Relaxed surfaces of Se2GeIBi (R3m)

Miller indices refer to the conventional cell with roughly a = 4.1 Å, c = 29.9 Å. A slab's termination, or an adsorbate's site, needn't be the most stable one. Unless it was free, the lattice is the bulk crystal's, which may come from another functional.

A (0001) slab (2 Bi, 2 Ge, 2 I and 4 Se atoms), relaxed in r2SCAN+D4 with the first 4 atoms held:
10
Lattice="4.1279 0 0 -2.0639 3.5748 0 0 0 31.4142" pbc="T T F"
Ge 0 0 12.267
I 2.064 1.192 14.094
Se 0 2.383 17.32
Bi 0 0 18.868
Se 0 0 7.253
Bi 2.064 1.192 8.78
Se 0 2.383 10.774
Se 2.064 1.192 20.854
Ge 0 2.383 22.355
I 0 0 24.182

A (0 1 -1 11) slab (6 Bi, 6 Ge, 6 I and 12 Se atoms), relaxed in r2SCAN+D4 with the first 12 atoms held:
30
Lattice="4.1279 0 0 2.0639 16.5414 0 0 0 27.8948" pbc="T T F"
Se 2.064 14.897 11.591
I 2.064 9.152 11.942
Bi 2.064 0.244 12.091
Se 4.128 2.396 12.934
Ge 2.064 4.261 13.402
Se 4.128 12.064 13.772
I 4.128 6.319 14.123
Bi 2.064 13.953 14.272
Se 4.128 16.105 15.114
Ge 4.128 1.428 15.583
Se 2.064 9.231 15.952
I 2.064 3.487 16.304
Se 4.128 4.044 7.272
Bi 2.063 5.936 7.905
Se 4.13 8.005 8.603
Se 2.065 1.112 9.321
Ge 2.059 10.013 9.302
I 4.128 11.982 9.663
Bi 4.129 2.933 9.837
Se 2.065 5.236 10.572
Ge 4.128 7.105 11.041
Bi 4.127 11.082 16.541
Se 2.064 13.263 17.417
Ge 4.127 15.153 18.036
Se 4.129 6.353 18.087
I 4.128 0.768 18.469
Bi 2.065 8.048 18.491
Se 4.127 10.517 19.392
Ge 2.064 12.161 19.773
I 4.127 14.552 20.711

A (01-18) slab (6 Bi, 6 Ge, 6 I and 12 Se atoms), relaxed in r2SCAN+D4 with the first 10 atoms held:
30
Lattice="4.1279 0 0 0 13.881 0 0 0 28.7019" pbc="T T F"
Se 0 13.763 12.427
Bi 2.064 1.825 12.624
Se 0 4.083 13.118
Ge 2.064 5.998 13.288
I 0 8.144 13.676
Se 2.064 11.307 15.025
Bi 0 13.251 15.223
Se 2.064 1.628 15.716
Ge 0 3.543 15.886
I 2.064 5.689 16.275
Se 0 4.866 7.276
Bi 2.064 6.822 7.572
Se 0 9.008 7.911
Ge 2.064 11.108 8.215
I 0 13.129 8.235
Se 2.064 2.328 9.754
Bi 0 4.199 10.01
Se 2.064 6.625 10.312
Ge 0 8.548 10.448
I 2.064 10.774 10.95
Se 0 8.829 17.693
Bi 2.064 10.755 17.937
Se 0 13.058 18.43
Ge 2.064 1.135 18.734
I 0 3.321 18.816
Se 2.064 6.352 20.19
Bi 0 8.088 20.377
Se 2.064 10.686 20.827
Ge 0 12.373 20.935
I 2.064 0.999 21.475
